Relaxed structures: Cc Cu2GeSe3(010) on Fd-3m Ge(110)

1 cell of Cu2GeSe3(010) on 2 of Ge(110), with [001] along [1-1-2]; the film is strained by +2.6% and +1.7% in the plane and −1.7% along its normal. The learned potential PET-MAD placed the film on the substrate, for up to three pairs of terminations. DFT then relaxed up to 6 Å on each side of the interface, with the rest of the substrate held and the rest of the film rigid, and the same atoms of each slab alone.

The interface (16 Cu, 52 Ge, 4 H and 24 Se atoms), relaxed in r2SCAN+rVV10:
96
Lattice="4.0008 5.658 0 -4.0008 5.658 0 0 0 60.48" pbc="T T F"
H 0.011 1.942 7.923
H -1.999 5.136 7.92
H 2.002 5.136 7.92
H 0.011 7.6 7.923
Ge 0.004 2.852 9.165
Ge -1.997 4.229 9.165
Ge 2.004 4.229 9.165
Ge 0.004 8.509 9.165
Ge 0.004 1.418 11.136
Ge -1.997 5.659 11.137
Ge 2.004 5.659 11.137
Ge 0.004 7.076 11.136
Ge 0.002 2.829 13.139
Ge -1.998 4.246 13.139
Ge 2.003 4.246 13.139
Ge 0.002 8.487 13.139
Ge 0 1.414 15.14
Ge -2 5.658 15.14
Ge 2 5.658 15.14
Ge 0 7.073 15.14
Ge 0 2.829 17.14
Ge -2 4.244 17.14
Ge 2 4.244 17.14
Ge 0 8.487 17.14
Ge 0 1.414 19.14
Ge -2 5.658 19.14
Ge 2 5.658 19.14
Ge 0 7.073 19.14
Ge 0 2.829 21.141
Ge -2 4.244 21.141
Ge 2 4.244 21.141
Ge 0 8.487 21.141
Ge 0 1.414 23.141
Ge -2 5.658 23.141
Ge 2 5.658 23.141
Ge 0 7.073 23.141
Ge -0.004 2.823 25.14
Ge -1.998 4.244 25.145
Ge 1.992 4.244 25.15
Ge -0.003 8.491 25.138
Ge -2.035 5.672 27.143
Ge -0.006 7.055 27.127
Ge -0.005 1.468 27.173
Ge 2.024 5.671 27.151
Ge -1.907 4.146 29.071
Ge 1.891 4.14 29.081
Ge -0.006 8.499 29.118
Ge -0.012 2.616 29.34
Ge -0.017 6.946 31.055
Cu -0.009 1.177 31.16
Se -2.008 5.452 31.175
Se 1.984 5.455 31.189
Se -0.009 8.233 33.049
Se -0.031 2.578 33.082
Cu -2.024 3.924 33.055
Cu 1.978 3.905 33.07
Ge 0.09 1.15 34.974
Se -2.011 5.356 34.981
Se 1.955 5.441 34.955
Cu -0.088 6.809 34.986
Cu -2.115 3.993 36.949
Se -0.025 8.186 36.946
Se -0.047 2.621 36.953
Ge 2.084 3.99 36.967
Cu -0.017 1.109 38.835
Se -2.011 5.425 38.862
Se 1.987 5.426 38.86
Cu -0.015 6.769 38.886
Se -0.025 2.528 40.777
Ge -1.917 3.989 40.755
Cu 1.887 3.993 40.775
Se -0.05 8.281 40.769
Cu -0.115 1.164 42.742
Se 1.975 5.357 42.739
Se -2.048 5.45 42.746
Ge 0.083 6.819 42.76
Cu -2.017 3.938 44.628
Se -0.011 2.596 44.655
Cu 1.985 3.94 44.679
Se -0.013 8.255 44.653
Ge 0.083 1.16 46.548
Se -2.026 5.357 46.57
Se 1.95 5.452 46.562
Cu -0.113 6.822 46.567
Se -0.033 2.617 48.541
Se -0.029 8.202 48.514
Cu -2.107 3.994 48.562
Ge 2.084 4.015 48.565
Se 1.974 5.454 50.441
Cu -0.008 1.143 50.481
Se -1.986 5.469 50.479
Cu -0.013 6.887 50.53
Cu 2.018 3.495 51.775
Ge -2.012 3.562 51.834
Se -0.045 2.505 52.488
Se 0.042 8.185 52.572

The strained slab of Cc Cu2GeSe3(010) alone (16 Cu, 8 Ge and 24 Se atoms), relaxed in r2SCAN+rVV10:
48
Lattice="4.0008 5.658 0 -4.0008 5.658 0 0 0 35.84" pbc="T T F"
Se -1.992 5.346 7.127
Se 1.952 5.317 7.207
Cu -0.008 0.656 7.88
Ge -0.029 6.378 7.865
Cu -1.996 4.026 9.14
Se -0.03 2.604 9.24
Cu 1.978 3.941 9.192
Se 0.011 8.296 9.207
Ge 0.084 1.171 11.125
Se 1.967 5.44 11.133
Cu -0.1 6.817 11.11
Se -2.029 5.361 11.156
Se -0.056 2.614 13.116
Cu -2.123 3.986 13.112
Ge 2.075 3.982 13.13
Se -0.034 8.179 13.109
Cu -0.025 1.101 14.998
Se -2.02 5.417 15.025
Se 1.979 5.418 15.023
Cu -0.024 6.761 15.049
Se -0.034 2.52 16.94
Ge -1.926 3.981 16.918
Cu 1.878 3.985 16.937
Se -0.059 8.274 16.931
Cu -0.123 1.157 18.905
Se 1.967 5.35 18.901
Se -2.056 5.442 18.909
Ge 0.075 6.811 18.923
Se -0.019 2.588 20.818
Cu -2.026 3.93 20.791
Cu 1.977 3.932 20.842
Se -0.022 8.247 20.816
Ge 0.075 1.152 22.71
Se -2.034 5.349 22.733
Se 1.941 5.445 22.724
Cu -0.122 6.814 22.73
Se -0.042 2.61 24.703
Cu -2.115 3.986 24.724
Ge 2.076 4.007 24.727
Se -0.037 8.195 24.677
Cu -0.017 1.135 26.644
Se 1.965 5.446 26.604
Se -1.995 5.461 26.641
Cu -0.021 6.88 26.693
Cu 2.009 3.487 27.938
Ge -2.021 3.554 27.997
Se -0.053 2.497 28.651
Se 0.034 8.178 28.735
